Relaxed structures: BaIn2S2Se2

In BaIn2S2Se2, every In atom was replaced by Sc, Y or Tl. Each began in the structure of BaIn2S2Se2, and the atoms and the lattice relaxed within its symmetry.

BaSc2S2Se2 (Cccm), relaxed in PBEsol:
{"group": "Cccm", "cell": {"a": 6.753, "b": 11.127, "c": 10.764}, "sites": [["Ba", "4a", 0, 0, 0.25], ["S", "8l", 0.2083, 0.0919, 0.5], ["Sc", "8l", 0.0062, 0.274, 0.5], ["Se", "8k", 0.25, 0.25, 0.1753]]}

BaY2S2Se2 (Cccm), unstable to distortion according to a learned potential, relaxed in PBEsol:
{"group": "Cccm", "cell": {"a": 7.232, "b": 11.378, "c": 10.375}, "sites": [["Ba", "4a", 0, 0, 0.25], ["S", "8l", 0.2022, 0.0852, 0.5], ["Se", "8k", 0.25, 0.25, 0.1914], ["Y", "8l", 0.0083, 0.2804, 0.5]]}

BaTl2S2Se2 (Cccm), relaxed in PBEsol:
{"group": "Cccm", "cell": {"a": 6.799, "b": 11.067, "c": 11.046}, "sites": [["Ba", "4a", 0, 0, 0.25], ["S", "8l", 0.2084, 0.078, 0.5], ["Se", "8k", 0.25, 0.25, 0.1829], ["Tl", "8l", 0.0015, 0.2832, 0.5]]}

BaY2S2Se2 (Cccm), held on the lattice of BaIn2S2Se2, relaxed in r2SCAN:
{"group": "Cccm", "cell": {"a": 6.71, "b": 11.281, "c": 11.233}, "sites": [["Ba", "4a", 0, 0, 0.25], ["S", "8l", 0.2012, 0.08, 0.5], ["Se", "8k", 0.25, 0.25, 0.188], ["Y", "8l", 0.0004, 0.2824, 0.5]]}

BaY2S2Se2 (Cccm), held on the lattice of BaIn2S2Se2, relaxed in PBEsol:
{"group": "Cccm", "cell": {"a": 6.648, "b": 11.107, "c": 11.002}, "sites": [["Ba", "4a", 0, 0, 0.25], ["S", "8l", 0.1989, 0.0784, 0.5], ["Se", "8k", 0.25, 0.25, 0.1923], ["Y", "8l", 0.0001, 0.2836, 0]]}
